Relaxed structures: amorphous SiO2/HfO2 with an oxide layer of 75% Ga and 25% Po

Each slab has the added oxide between SiO2 below and HfO2 above. Learned potentials melted, quenched and relaxed it. DFT then relaxed only its middle, for up to 12 steps.

A slab (Ga6Hf24O109Po2Si24), relaxed in r2SCAN:
165
Lattice="10.5 0 0 0 10.5 0 0 0 29" pbc="T T F"
O 6.786 10.088 5.282
O 1.712 0.873 5.41
O 9.535 0.22 5.487
O 4.285 0.281 5.475
O 4.627 8.132 5.541
O 7.779 2.079 5.841
O 3.583 2.873 5.834
O 4.343 5.45 5.789
O 2.183 6.984 5.857
Si 5.308 9.598 5.892
Si 8.001 0.454 6.02
Si 3.167 1.306 6.043
Si 0.483 0.132 6.222
O 9.868 6.897 6.166
Si 3.774 6.914 6.253
O 8.024 4.979 6.433
O 0.832 9.074 6.495
Si 4.42 4.039 6.617
Si 0.841 7.464 6.644
Si 7.532 3.424 6.765
O 5.934 3.531 6.823
Si 8.569 6.41 7.055
O 7.524 7.674 7.297
O 5.565 9.463 7.489
O 7.997 10.326 7.549
O 3.092 1.121 7.648
O 0.487 0.898 7.669
O 3.866 6.94 7.897
O 8.294 2.97 8.116
O 3.903 4.361 8.131
Si 7.041 9.083 8.051
O 1.005 6.893 8.168
Si 1.804 0.98 8.613
O 9.058 6.115 8.566
Si 3.947 5.738 9.004
O 0.494 4.529 9.248
Si 0.041 6.071 9.166
O 1.917 2.35 9.462
O 1.953 10.228 9.61
Si 8.421 2.641 9.675
O 6.854 8.936 9.656
O 5.287 5.733 9.935
O 2.746 5.921 10.097
O 7.612 1.355 10.243
O 9.942 2.359 10.167
Si 0.774 3.244 10.162
O 7.867 3.963 10.398
O 4.378 9.671 10.464
O 0.268 6.793 10.579
Si 5.835 9.139 10.93
Si 2.817 9.783 10.923
Si 1.794 6.8 11.152
O 2.336 8.296 11.332
Si 5.513 6.062 11.539
O 1.439 3.57 11.625
O 5.615 7.686 11.671
Si 7.365 1.143 11.856
Po 3.485 3.425 11.864
O 6.424 10.306 11.925
Si 7.671 4.032 12.013
O 2.638 0.369 12.099
O 6.823 5.397 12.193
O 4.305 5.24 12.339
O 6.768 2.637 12.353
O 1.769 5.993 12.513
O 8.711 0.937 12.692
O 9.099 4.106 12.686
O 3.215 2.711 13.667
Ga 2.142 0.96 13.763
O 0.466 1.754 13.82
Ga 10.263 3.542 13.946
O 0.07 7.355 13.867
Si 1.272 6.258 14.049
Si 9.327 0.927 14.232
O 10.176 10.006 14.353
O 0.767 4.832 14.672
O 2.596 6.727 14.796
Si 9.958 8.465 14.905
O 9.083 2.514 14.966
O 3.074 0.378 15.212
O 7.927 0.564 15.168
O 8.399 8.226 15.225
Ga 7.275 9.504 15.805
O 5.705 1.752 16.021
Ga 7.505 2.549 15.997
O 5.599 8.782 16.033
Po 3.912 2.855 16.139
O 4.349 4.811 16.172
O 0.396 8.319 16.181
Ga 3.859 9.573 16.229
O 7.035 4.281 16.395
Ga 3.323 6.489 16.419
O 2.941 8.237 17.054
O 7.71 2.189 17.826
O 4.797 6.635 17.79
O 7.253 9.927 17.816
O 2.258 2.919 17.9
Hf 6.047 4.974 17.912
O 2.284 5.921 17.859
O 4.651 10.183 17.904
O 10.016 10.227 17.948
O 4.932 3.01 18.031
O 10.164 3.07 17.991
O 7.289 6.69 18.045
O 10.251 6.516 18.106
Hf 0.75 8.512 18.055
O 1.984 10.293 18.072
Hf 5.97 1.205 18.332
Hf 5.951 8.278 18.262
Hf 0.69 4.77 18.423
Hf 0.687 1.338 18.467
Hf 8.62 3.018 19.487
Hf 3.388 6.56 19.491
Hf 8.715 6.608 19.478
Hf 3.324 10.045 19.542
Hf 8.616 10.059 19.479
Hf 3.455 3.094 19.595
O 4.483 4.864 19.636
O 9.749 8.378 19.63
O 7.168 4.553 19.655
O 4.533 8.314 19.713
O 4.486 1.292 19.8
O 9.699 4.778 19.83
O 9.745 1.306 19.891
O 1.983 8.225 19.859
O 7.214 8.379 19.946
O 7.157 1.185 19.99
O 1.955 1.361 20.037
O 1.928 4.703 20.017
O 3.084 3.025 21.63
O 8.335 3.021 21.627
O 3.084 6.523 21.629
O 8.333 6.519 21.627
O 3.084 10.022 21.629
O 8.333 10.019 21.628
O 0.555 3.021 21.826
O 5.806 3.02 21.824
O 0.556 6.522 21.824
O 5.805 6.52 21.822
O 0.556 10.022 21.825
O 5.804 10.02 21.823
Hf 1.668 1.272 22.113
Hf 6.918 1.27 22.109
Hf 1.669 4.773 22.113
Hf 6.919 4.77 22.109
Hf 1.67 8.272 22.112
Hf 6.918 8.271 22.11
Hf 4.333 3.02 23.215
Hf 9.581 3.02 23.213
Hf 4.332 6.52 23.213
Hf 9.581 6.519 23.213
Hf 4.332 10.019 23.214
Hf 9.582 10.019 23.214
O 0.226 1.27 23.637
O 3.034 1.274 23.587
O 5.477 1.27 23.636
O 8.284 1.273 23.585
O 0.225 4.771 23.635
O 3.034 4.777 23.589
O 5.477 4.769 23.635
O 8.284 4.772 23.586
O 0.226 8.271 23.637
O 3.035 8.273 23.588
O 5.478 8.27 23.633
O 8.284 8.271 23.585

A slab (Ga6Hf24O109Po2Si24), relaxed in r2SCAN:
165
Lattice="10.5 0 0 0 10.5 0 0 0 29" pbc="T T F"
O 10.209 9.089 5.379
O 5.078 9.391 5.444
O 7.659 10.104 5.369
O 9.969 1.146 5.466
O 5.818 1.536 5.484
O 4.571 6.675 5.56
O 2.568 8.235 5.579
O 1.618 2.688 5.729
Si 6.171 0 5.945
O 4.926 4.071 5.931
Si 9.177 10.267 5.899
O 2.42 5.132 5.97
Si 4.148 8.184 6.033
O 7.561 3.459 6.118
Si 1.2 8.951 6.093
O 1.77 10.483 6.105
Si 0.911 1.338 6.235
Si 6.017 2.934 6.323
Si 4.015 5.354 6.348
Si 1.333 4.062 6.564
O 10.188 4.301 6.571
Si 8.727 3.839 7.208
O 0.701 8.116 7.397
O 9.097 10.41 7.539
O 6.209 0.022 7.575
O 4.386 8.223 7.656
O 0.667 1.459 7.835
O 5.759 2.565 7.894
O 4.184 5.686 7.957
O 1.819 3.884 8.085
O 8.077 5.046 8.069
O 8.884 2.545 8.181
Si 9.695 1.157 8.425
Si 5.887 1.155 8.685
Si 4.749 7.035 8.716
O 6.361 6.863 8.926
Si 0.97 7.788 8.932
O 1.533 6.263 9.193
Si 7.284 5.611 9.405
O 4.564 0.739 9.498
Si 1.792 4.681 9.479
O 10.034 8.051 9.532
O 2.079 8.828 9.481
O 7.109 1.107 9.761
O 9.848 0.811 9.963
O 6.294 4.605 10.214
O 4.048 7.314 10.172
O 3.151 4.221 10.267
O 0.584 4.129 10.421
O 8.243 6.179 10.687
Ga 8.802 8.015 10.745
Si 2.925 8.36 10.778
O 7.362 9.125 10.852
Si 7.19 0.22 11.127
Si 4.318 0.531 11.09
O 3.699 9.599 11.439
O 3.295 1.702 11.488
Si 9.956 0.876 11.566
Si 3.345 3.318 11.612
Si 6.093 4.502 11.845
O 5.764 0.518 11.87
O 1.809 7.895 11.882
Si 0.599 3.735 12.011
O 0.473 10.204 11.961
O 8.421 0.66 12.087
O 10.449 2.271 12.152
O 4.82 3.587 12.191
O 7.467 3.893 12.436
O 9.623 8.01 12.402
Ga 8.626 5.286 12.47
O 2.114 3.695 12.578
Si 0.592 8.73 12.638
O 5.834 5.905 12.662
O 10.283 4.83 12.823
Po 7.128 7.981 13.562
O 8.273 6.312 14.034
O 3.278 5.969 14.162
O 0.884 8.997 14.182
Ga 5.029 5.689 14.377
O 5.66 7.467 14.889
O 7.547 9.321 14.939
O 0.716 6.111 15.08
O 5.472 4.104 15.235
Si 2.324 5.922 15.454
Po 6.719 2.585 15.629
Ga 9.406 5.942 15.578
Ga 0.753 8.031 15.656
O 5.75 0.821 15.876
O 8.621 4.46 16.186
O 2.473 7.486 16.179
O 2.649 4.641 16.323
O 9.562 7.687 16.3
Hf 6.085 9.202 16.418
O 6.675 7.472 17.515
O 6.873 2.927 17.65
O 4.523 9.515 17.695
O 7.21 9.909 17.928
O 1.855 2.459 17.991
O 4.31 2.652 18.001
O 4.318 6.17 17.966
O 1.985 9.664 17.951
O 9.448 2.318 18.104
O 9.678 9.791 18.064
Hf 8.567 4.14 18.214
O 1.726 6.191 18.227
Hf 8.588 8.049 18.216
Hf 3.191 0.911 18.294
Hf 3.134 4.378 18.257
O 9.185 6.086 18.288
Hf 3.094 7.822 18.277
Ga 8.687 0.742 18.735
Hf 5.792 6.305 19.384
Hf 0.586 2.53 19.537
Hf 5.749 2.739 19.456
Hf 0.654 9.636 19.541
Hf 5.865 9.652 19.543
O 4.733 0.836 19.646
Hf 0.381 6.082 19.614
O 9.989 4.235 19.692
O 4.734 4.483 19.706
O 7.216 4.459 19.737
O 10.002 7.939 19.739
O 4.681 7.968 19.736
O 7.257 0.994 19.921
O 7.28 7.957 19.945
O 2.094 0.861 19.971
O 1.985 4.303 19.965
O 2.035 8.002 19.998
O 10.066 0.823 20.053
O 0.88 2.663 21.619
O 6.131 2.666 21.623
O 0.885 6.166 21.621
O 6.134 6.164 21.622
O 0.883 9.668 21.622
O 6.133 9.667 21.623
O 3.408 2.665 21.821
O 8.659 2.664 21.818
O 3.412 6.164 21.819
O 8.662 6.165 21.816
O 3.411 9.665 21.819
O 8.66 9.665 21.825
Hf 2.298 0.914 22.104
Hf 7.548 0.915 22.108
Hf 2.298 4.415 22.105
Hf 7.547 4.415 22.105
Hf 2.3 7.915 22.105
Hf 7.549 7.914 22.107
Hf 4.883 2.664 23.21
Hf 10.135 2.663 23.206
Hf 4.886 6.163 23.209
Hf 10.134 6.163 23.206
Hf 4.885 9.665 23.208
Hf 10.138 9.664 23.21
O 0.933 0.916 23.578
O 3.74 0.915 23.632
O 6.181 0.916 23.581
O 8.992 0.916 23.634
O 0.93 4.414 23.576
O 3.739 4.415 23.634
O 6.181 4.413 23.579
O 8.989 4.415 23.629
O 0.932 7.916 23.577
O 3.741 7.915 23.631
O 6.182 7.913 23.579
O 8.991 7.912 23.633

A slab (Ga6Hf24O109Po2Si24), relaxed in r2SCAN:
165
Lattice="10.5 0 0 0 10.5 0 0 0 29" pbc="T T F"
O 7.376 3.233 5.089
O 6.539 0.26 5.497
Si 7.037 1.801 5.874
O 9.09 5.178 5.989
O 6.461 5.6 6.043
Si 7.638 4.477 6.13
O 8.537 1.467 6.402
O 4.227 7.091 6.503
O 10.352 9.984 6.458
O 5.668 2.308 6.614
O 6.605 8.215 6.561
O 0.634 2.072 6.682
O 10.481 7.232 6.717
Si 6.073 9.755 6.713
Si 5.798 6.813 6.872
O 4.453 9.65 6.85
Si 9.944 0.983 6.988
O 2.06 8.692 6.984
O 3.15 3.108 7.079
O 0.946 4.693 7.091
Si 10.15 5.696 7.114
Si 0.469 8.68 7.234
Si 3.575 8.362 7.32
Si 1.544 3.213 7.42
O 7.687 3.846 7.628
Si 4.573 2.698 7.74
O 6.627 10.364 8.129
O 5.784 6.479 8.479
O 9.738 0.863 8.589
O 9.519 5.755 8.608
O 4.537 1.378 8.696
O 5.279 3.87 8.654
O 0.088 8.867 8.816
O 3.736 7.984 8.909
O 1.504 2.949 9.008
Si 6.876 3.673 9.012
Si 5.978 0.838 9.261
O 6.976 2.114 9.446
Si 10.38 10.27 9.605
Si 4.945 7.214 9.676
O 1.405 0.321 9.878
O 7.668 4.557 10.06
Si 1.671 1.878 10.199
Si 9.082 5.371 10.155
O 4.33 6.088 10.65
O 5.83 8.197 10.608
O 5.852 0.248 10.722
O 3.156 2.166 10.764
O 9.449 10.119 10.89
O 10.285 4.613 10.968
O 8.589 6.496 11.239
O 0.575 2.191 11.368
Si 5.95 9.447 11.66
Si 3.342 2.997 12.132
Si 0.476 3.639 12.078
O 4.64 3.96 12.136
Si 4.724 5.581 12.125
O 2.085 4.098 12.22
O 7.411 9.43 12.421
Si 8.854 10.263 12.403
Si 7.807 5.899 12.571
O 6.168 6.161 12.575
O 8.018 4.33 12.736
O 4.705 9.529 12.678
O 8.616 1.27 12.872
O 3.21 1.918 13.297
O 3.735 6.193 13.254
O 10.017 9.542 13.332
Ga 3.598 0.166 13.528
Ga 7.758 2.724 13.556
O 0.045 3.584 13.627
O 8.219 6.827 13.842
O 6.005 2.31 13.873
O 2.132 9.789 14.246
Po 2.087 5.667 14.333
O 0.856 7.432 14.42
Si 0.68 9.076 14.354
O 4.409 0.635 15.223
O 8.431 3.128 15.248
Hf 6.83 7.298 15.159
Si 5.326 2.032 15.28
O 5.308 8.506 15.444
Hf 10.457 3.236 15.663
O 1.892 3.858 15.673
O 6.357 5.402 15.746
O 4.296 3.236 15.821
O 3.292 6.249 15.855
O 0.063 9.306 15.872
Ga 4.617 5.015 16.214
O 9.66 5.069 16.285
O 6.38 1.866 16.455
Ga 7.88 4.34 16.532
Hf 4.09 9.594 16.542
O 10.403 1.403 16.682
O 8.02 7.63 16.651
Po 10.115 7.161 16.84
O 2.367 8.711 17.245
O 2.487 0.849 17.328
Hf 2.791 2.79 17.469
Hf 0.787 10.229 17.531
O 0.776 3.411 17.862
O 8.242 3.006 18.02
O 4.247 5.169 18.012
O 5.081 10.375 18.049
O 7.997 0.277 18.105
O 7.687 5.463 18.059
O 1.18 6.21 18.147
O 5.026 7.692 18.096
Hf 6.479 1.635 18.425
O 4.61 2.531 18.395
O 10.005 8.609 18.423
Ga 9.902 2.138 18.456
Hf 3.05 7.077 18.497
Ga 6.588 6.811 18.613
O 10.34 0.498 19.326
O 2.654 3.352 19.509
O 7.057 8.339 19.544
Hf 8.578 9.667 19.485
Hf 0.99 4.665 19.601
Hf 4.616 4.125 19.72
Hf 8.185 4.361 19.733
Hf 5.168 9.255 19.702
O 3.308 8.59 19.756
O 6.485 3.179 19.887
O 9.899 3.238 19.99
O 6.256 5.74 20.124
O 2.9 5.819 20.128
O 9.796 5.769 20.125
O 6.419 0.402 20.175
O 1.186 4.628 21.77
O 4.68 4.629 21.769
O 8.183 4.634 21.764
O 1.181 9.88 21.767
O 4.689 9.881 21.765
O 8.18 9.882 21.767
O 1.182 1.904 21.967
O 4.686 1.905 21.96
O 8.184 1.91 21.951
O 1.186 7.154 21.962
O 4.683 7.156 21.959
O 8.183 7.157 21.96
Hf 2.933 0.792 22.25
Hf 6.435 0.789 22.249
Hf 6.432 6.041 22.25
Hf 9.933 6.043 22.25
Hf 9.931 0.792 22.251
Hf 2.934 6.039 22.255
Hf 8.183 3.376 23.346
Hf 4.685 8.626 23.35
Hf 1.183 3.377 23.354
Hf 4.685 3.374 23.352
Hf 1.183 8.626 23.35
Hf 8.182 8.626 23.351
O 2.933 4.668 23.728
O 6.432 4.666 23.72
O 9.932 4.669 23.721
O 2.933 9.919 23.719
O 6.433 9.918 23.725
O 9.928 9.919 23.722
O 2.935 2.227 23.778
O 6.438 2.225 23.775
O 9.928 2.228 23.777
O 2.935 7.478 23.778
O 6.432 7.475 23.777
O 9.933 7.478 23.776

A slab (Ga6Hf24O109Po2Si24), relaxed in r2SCAN:
165
Lattice="10.5 0 0 0 10.5 0 0 0 29" pbc="T T F"
O 6.931 1.698 5.217
O 6.355 4.455 5.447
O 7.755 9.486 5.441
O 8.863 3.273 5.566
O 6.727 7.056 5.716
O 9.401 7.14 5.804
Si 7.271 3.165 5.861
Si 6.895 0.259 6.019
O 5.298 10.439 6.021
O 0.881 2.665 6.054
O 4.234 6.1 6.131
Si 8.002 7.991 6.103
Si 5.842 5.8 6.262
O 1.516 6.285 6.27
O 3.029 1.208 6.639
Si 10.006 3.238 6.703
O 3.01 3.944 6.661
Si 10.464 6.344 6.81
Si 2.876 5.554 6.855
Si 2.219 2.569 6.973
O 10.113 4.796 7.149
Si 4.367 0.51 7.224
O 7.133 3.147 7.474
O 7.339 0.576 7.577
O 8.03 8.326 7.688
O 6.109 5.636 7.849
O 9.803 2.257 8.022
O 5.075 1.674 8.127
O 10.271 7.116 8.234
O 4.183 9.731 8.187
Si 6.678 1.872 8.344
O 2.779 5.827 8.455
O 1.797 2.549 8.553
Si 8.895 7.682 8.893
O 5.872 8.084 9.143
Si 0.349 2.408 9.239
Si 6.34 6.53 9.169
O 7.919 6.49 9.503
Si 4.501 8.86 9.512
O 6.886 2.006 9.908
Si 3.618 6.021 9.867
O 3.464 7.677 10.043
O 0.303 1.044 10.07
O 5.226 5.828 10.098
O 10.482 3.662 10.197
O 9.175 8.62 10.187
O 4.74 9.996 10.632
O 3.212 4.759 10.89
O 3.808 2.017 11.21
Si 6.819 2.531 11.455
O 8.337 2.992 11.598
O 5.69 3.702 11.591
Si 4.542 0.64 11.725
Si 0.166 0.857 11.659
Si 4.058 3.581 11.679
Si 9.849 3.559 11.697
Si 8.988 8.982 11.774
O 9.28 0.098 11.947
O 1.38 10.452 12.116
O 6.124 1.131 12.186
O 0.185 2.307 12.401
O 7.505 8.936 12.392
O 9.977 4.885 12.531
O 10.041 8.158 12.684
O 3.742 10.478 12.935
O 3.713 3.652 13.28
Si 2.242 10.139 13.437
Ga 7.058 10.326 13.488
O 7.141 2.994 13.779
O 1.872 8.619 13.877
Si 0.325 8.05 14.128
Ga 9.598 5.214 14.297
O 5.663 9.9 14.445
O 1.925 0.685 14.638
O 7.842 5.719 14.624
Po 2.191 3.492 14.676
O 0.277 6.535 14.651
O 8.273 0.615 14.819
Po 6.303 4.508 14.857
Ga 8.475 2.452 15.009
O 9.958 3.53 15.108
O 10.227 9.061 15.243
O 2.749 5.272 15.389
O 4.837 6.87 15.544
Ga 5.454 8.631 15.657
Ga 8.735 9.691 16.009
O 3.241 2.492 16.061
O 7.297 3.381 16.268
Si 3.817 5.972 16.447
O 7.24 8.645 16.361
O 3.818 9.29 16.412
Hf 2.534 0.377 16.563
O 4.742 4.726 17.025
O 3.003 6.737 17.667
O 1.304 1.544 17.813
O 9.133 9.913 17.84
O 3.715 0.999 18.028
O 9.098 2.052 18.049
Hf 3.828 3.145 18.145
O 2.046 4.226 18.084
O 9.242 4.587 18.084
O 1.879 9.435 18.083
O 5.642 7.336 18.204
O 5.625 9.788 18.238
O 5.725 2.422 18.308
O 9.209 7.486 18.273
Hf 7.547 3.303 18.353
Hf 3.923 8.635 18.429
Hf 0.29 3.3 18.48
Hf 7.345 8.612 18.477
Ga 0.16 8.706 18.663
O 7.225 4.904 19.511
Hf 2.071 0.629 19.636
Hf 9.081 0.728 19.623
Hf 5.436 0.771 19.578
O 4.023 4.729 19.612
Hf 2.208 5.807 19.566
Hf 9.193 5.979 19.579
Hf 5.569 6.025 19.699
O 7.407 10.132 19.837
O 0.417 4.814 19.923
O 0.636 7.304 19.883
O 0.255 10.074 19.945
O 3.767 9.97 20.001
O 0.37 2.121 20.113
O 3.693 2.142 20.086
O 7.5 2.165 20.093
O 3.782 7.283 20.084
O 7.385 7.333 20.115
O 2.121 0.958 21.741
O 5.623 0.959 21.741
O 9.119 0.952 21.738
O 2.115 6.207 21.739
O 5.622 6.209 21.736
O 9.124 6.202 21.737
O 2.122 3.483 21.93
O 5.621 3.485 21.927
O 9.121 3.478 21.933
O 2.121 8.733 21.931
O 5.62 8.735 21.928
O 9.122 8.729 21.93
Hf 0.371 2.364 22.222
Hf 3.871 2.368 22.222
Hf 7.37 2.365 22.223
Hf 0.37 7.613 22.223
Hf 3.869 7.619 22.22
Hf 7.37 7.616 22.218
Hf 9.121 4.95 23.322
Hf 2.12 4.951 23.321
Hf 5.621 4.952 23.318
Hf 2.121 10.2 23.323
Hf 5.622 10.201 23.322
Hf 9.121 10.198 23.322
O 0.369 0.99 23.693
O 3.871 0.993 23.693
O 7.371 0.992 23.697
O 0.372 3.799 23.748
O 3.871 3.802 23.748
O 7.368 3.802 23.748
O 0.368 6.24 23.698
O 3.869 6.243 23.689
O 7.37 6.243 23.689
O 0.371 9.049 23.749
O 3.872 9.051 23.749
O 7.37 9.05 23.745

A slab (Ga6Hf24O109Po2Si24), relaxed in r2SCAN:
165
Lattice="10.5 0 0 0 10.5 0 0 0 29" pbc="T T F"
O 0.493 5.216 5.257
O 2.573 7.153 5.445
O 10.473 7.84 5.7
O 10.097 2.412 5.861
Si 1.056 6.641 5.883
O 5.292 7.533 5.965
O 3.752 9.564 5.997
O 7.954 8.522 6.11
Si 0.107 3.94 6.249
O 7.368 5.939 6.325
Si 3.743 7.962 6.297
O 5.491 1.182 6.464
Si 6.806 7.455 6.58
O 10.063 10.273 6.587
O 2.925 1.389 6.736
Si 9.496 8.738 6.652
Si 4.159 0.345 6.889
O 8.011 1.134 6.997
Si 9.605 1.288 6.969
O 1.523 3.655 6.953
O 6.892 3.44 7.117
O 9.396 4.462 7.187
Si 6.64 1.864 7.395
Si 7.82 4.749 7.35
O 1.114 6.364 7.475
Si 2.595 2.684 7.627
O 3.906 3.559 7.946
O 3.295 7.754 7.862
O 6.683 7.696 8.192
O 9.544 8.254 8.214
O 5.128 5.672 8.414
O 4.412 10.347 8.426
O 10.08 1.79 8.463
Si 2.109 6.927 8.607
O 7.615 5.301 8.869
O 6.284 1.548 8.96
O 2.072 2.208 9.063
Si 4.027 4.717 9.067
Si 6.416 6.373 9.077
O 2.692 5.621 9.303
Si 0.52 2.529 9.604
O 1.302 7.908 9.586
Si 5.317 0.419 9.666
Si 10.09 7.945 9.701
O 0.055 3.99 9.969
O 9.597 6.522 10.126
Po 1.553 10.131 10.17
O 6.04 9.645 10.295
O 4.315 4.086 10.534
O 6.488 7.001 10.536
O 10.189 9.332 10.591
O 4.183 1.002 10.684
O 0.69 1.542 10.978
Si 9.82 5.114 11.013
O 8.441 4.431 11.428
Si 6.295 8.416 11.357
O 2.772 9.539 11.605
O 2.125 3.519 11.947
Si 3.647 4.205 12.081
O 0.331 5.593 12.142
O 7.648 8.816 12.117
Si 3.794 0.351 12.168
O 4.948 8.068 12.187
O 3.369 5.8 12.298
Si 1.426 2.195 12.492
O 5.775 5.613 12.781
O 5.148 0.188 12.916
O 2.571 1.149 12.853
Ga 7.46 5.048 12.862
Si 4.604 6.657 12.972
O 4.381 3.377 13.262
O 8.764 0.374 13.493
O 0.218 2.105 13.493
O 8.365 6.367 13.601
Si 8.162 9.327 13.614
Ga 10.11 6.075 13.758
O 9.492 8.587 14.109
O 7.181 3.736 14.21
Si 9.848 1.087 14.487
O 4.228 7.012 14.483
O 6.891 9.243 14.586
Ga 5.432 10.257 14.731
O 10.183 4.434 14.768
Hf 5.445 3.167 15.038
O 3.682 10.077 15.076
O 0.433 0.076 15.216
O 0.488 6.857 15.18
Ga 8.585 3.673 15.418
O 9.038 1.921 15.603
O 5.821 1.324 15.66
O 2.572 2.175 16.005
Hf 10.253 8.627 15.969
O 4.532 4.471 16.237
O 2.203 5.112 16.29
Hf 3.843 6.529 16.324
Hf 2.404 0.139 16.356
Hf 0.163 5.323 16.546
O 2.628 8.25 16.584
O 8.658 4.999 16.74
O 8.57 8.668 16.783
O 6.719 3.267 16.883
O 5.447 6.94 17.448
Po 2.73 3.521 17.456
Hf 6.98 1.357 17.671
O 0.644 3.63 17.729
O 0.212 7.054 17.715
O 0.816 9.77 17.654
O 6.176 9.971 17.716
O 3.419 0.453 18.031
O 8.742 0.866 18.249
Hf 7.2 4.762 18.234
Ga 7.367 8.525 18.198
Hf 1.996 8.052 18.448
O 3.079 6.289 18.46
O 7.902 6.636 18.67
O 8.407 3.597 19.098
Hf 4.812 10.267 19.276
Hf 10.089 10.421 19.27
O 5.967 1.462 19.426
Hf 4.799 6.882 19.394
Ga 10.188 3.424 19.52
Hf 9.649 7.023 19.499
O 3.526 8.64 19.526
O 8.722 8.903 19.473
O 5.848 5.197 19.746
O 0.482 1.712 19.82
O 0.246 5.228 19.842
O 6.019 8.536 19.785
O 0.653 8.546 19.905
O 4.684 3.409 21.501
O 9.936 3.404 21.491
O 4.684 6.905 21.502
O 9.933 6.903 21.492
O 4.684 10.405 21.499
O 9.935 10.402 21.495
O 1.965 3.4 21.695
O 7.214 3.402 21.686
O 1.964 6.903 21.697
O 7.211 6.899 21.693
O 1.964 10.402 21.699
O 7.214 10.401 21.685
Hf 0.851 1.651 21.98
Hf 6.099 1.651 21.977
Hf 6.097 5.149 21.984
Hf 0.852 5.152 21.977
Hf 0.851 8.651 21.98
Hf 6.099 8.652 21.979
Hf 3.437 3.401 23.088
Hf 8.687 3.399 23.076
Hf 3.437 6.902 23.089
Hf 8.688 6.898 23.078
Hf 3.438 10.402 23.087
Hf 8.685 10.399 23.077
O 9.983 5.149 23.448
O 7.541 1.649 23.5
O 2.292 1.652 23.512
O 4.734 1.655 23.453
O 9.982 1.654 23.451
O 7.542 5.147 23.506
O 2.291 5.152 23.508
O 4.734 5.152 23.463
O 9.983 8.648 23.451
O 2.293 8.652 23.511
O 4.736 8.654 23.457
O 7.542 8.652 23.501
